Relaxed point defects in WV4Si3 (I4/mcm)

Each is one defect in a periodic cell, named by the atoms that it adds and removes. Nearby atoms may have rearranged, and its site needn't be the most stable one. Unless it was free, the lattice is the bulk crystal's, which may come from another functional.

Cu in place of one V atom (CuSi18V23W6), relaxed in r2SCAN:
48
Lattice="0 9.3585 0 -9.3585 0 0 4.6793 -4.6793 7.2824" pbc="T T T"
V -2.11 0.653 0
Si -6.287 1.614 0
Cu -8.7 2.087 0
V -3.975 2.585 0
Si -1.577 3.059 0
V -6.75 4.032 0
V -2.576 5.331 0
Si -7.763 6.282 0
V -5.374 6.78 0
V -0.668 7.277 0
Si -3.076 7.732 0
V -7.249 8.651 0
W -4.673 0.002 1.21
Si -0.003 0.018 1.227
Si -4.673 4.678 1.206
W 0.019 4.67 1.221
V -2.102 -0.688 2.427
V -7.266 0.69 2.41
Si -3.064 1.603 2.434
V -5.36 2.578 2.403
V -2.567 3.998 2.435
V -6.775 5.346 2.418
Si -1.614 6.279 2.397
V -4.015 6.787 2.425
V 0.655 7.262 2.426
Si -6.299 7.758 2.414
V -0.671 2.109 2.492
Si 1.606 3.083 2.542
W -4.696 0.022 3.629
Si 0.002 -0.011 3.65
Si -4.677 4.668 3.632
W -0.017 4.702 3.653
Si -3.074 -1.596 4.741
Si 1.615 -3.076 4.848
V -5.35 -2.571 4.791
V 2.112 -0.681 4.847
V -0.681 -2.101 4.88
V -2.096 0.666 4.865
Si 3.065 1.6 4.885
V 0.665 2.108 4.857
V -4.024 2.583 4.856
Si -1.619 3.079 4.869
V 2.577 3.992 4.855
V -2.587 5.369 4.872
W -4.661 -0.01 6.061
Si 0.006 -0.002 6.076
Si -4.682 4.697 6.056
W 0.006 4.681 6.073

Cu in place of one W atom (CuSi18V24W5), relaxed in r2SCAN:
48
Lattice="0 9.3585 0 -9.3585 0 0 4.6793 -4.6793 7.2824" pbc="T T T"
Si -1.567 3.112 0.033
Si -7.791 6.246 0.033
W -4.679 0 1.214
Si 0 0 1.214
Si -4.679 4.679 1.214
Cu 0 4.679 1.214
V -2.104 -0.686 2.438
V -7.255 0.686 2.438
Si -3.086 1.593 2.442
V -0.697 2.085 2.431
V -5.365 2.575 2.438
Si -7.791 3.112 2.395
V -2.594 3.983 2.431
V -6.765 5.376 2.431
Si -1.567 6.246 2.395
V -3.993 6.783 2.438
V 0.697 7.273 2.431
Si -6.273 7.765 2.442
Si 0 0 3.64
Si -4.679 4.679 3.64
W 0 4.679 3.614
W -4.679 0 3.666
Si 1.603 -3.076 4.833
Si -1.603 3.076 4.833
V -5.356 -2.587 4.858
V -0.676 -2.092 4.852
Si -3.076 -1.603 4.876
V 2.092 -0.676 4.858
V -2.092 0.676 4.858
Si 3.076 1.603 4.876
V 0.676 2.092 4.852
V -4.003 2.587 4.858
V 2.587 4.003 4.852
V -2.587 5.356 4.852
W 0 4.679 6.044
W -4.679 0 6.096
Si 0 0 6.069
Si -4.679 4.679 6.069
V 2.575 -3.993 7.272
Si -1.593 -3.086 7.268
V -3.983 -2.594 7.279
V 0.686 -2.104 7.272
V -2.085 -0.697 7.279
V 2.085 0.697 7.279
V -0.686 2.104 7.272
V 3.983 2.594 7.279
Si 1.593 3.086 7.268
V -2.575 3.993 7.272

Cu in place of one Si atom (CuSi17V24W6), relaxed in r2SCAN:
48
Lattice="0 9.3585 0 -9.3585 0 0 4.6793 -4.6793 7.2824" pbc="T T T"
Si -6.289 1.605 0.019
Si -1.605 3.07 0.019
Si -7.753 6.289 0.019
Si -3.07 7.753 0.019
W -4.679 0 1.214
Cu 0 0 1.214
Si -4.679 4.679 1.214
W 0 4.679 1.214
V -2.14 -0.684 2.445
V -7.218 0.684 2.445
Si -3.07 1.605 2.408
V -0.684 2.14 2.445
V -5.352 2.58 2.444
Si -7.753 3.07 2.408
V -2.58 4.007 2.444
V -6.779 5.352 2.444
Si -1.605 6.289 2.408
V -4.007 6.779 2.444
V 0.684 7.218 2.445
Si -6.289 7.753 2.408
W -4.679 0 3.639
Si 0 0 3.574
W 0 4.679 3.639
Si -4.679 4.679 3.669
V -0.672 -2.094 4.842
V 2.094 -0.672 4.842
V -2.094 0.672 4.842
V 0.672 2.094 4.842
Si 1.605 -3.075 4.855
V -5.351 -2.585 4.868
Si -3.075 -1.605 4.855
Si 3.075 1.605 4.855
V -4.007 2.585 4.868
Si -1.605 3.075 4.855
V 2.585 4.007 4.868
V -2.585 5.351 4.868
Si 0 0 6.041
W -4.679 0 6.07
Si -4.679 4.679 6.136
W 0 4.679 6.07
V 2.539 -3.996 7.265
V -3.996 -2.539 7.265
V 0.673 -2.1 7.266
V -2.1 -0.673 7.266
V 2.1 0.673 7.266
V -0.673 2.1 7.266
V 3.996 2.539 7.265
V -2.539 3.996 7.265
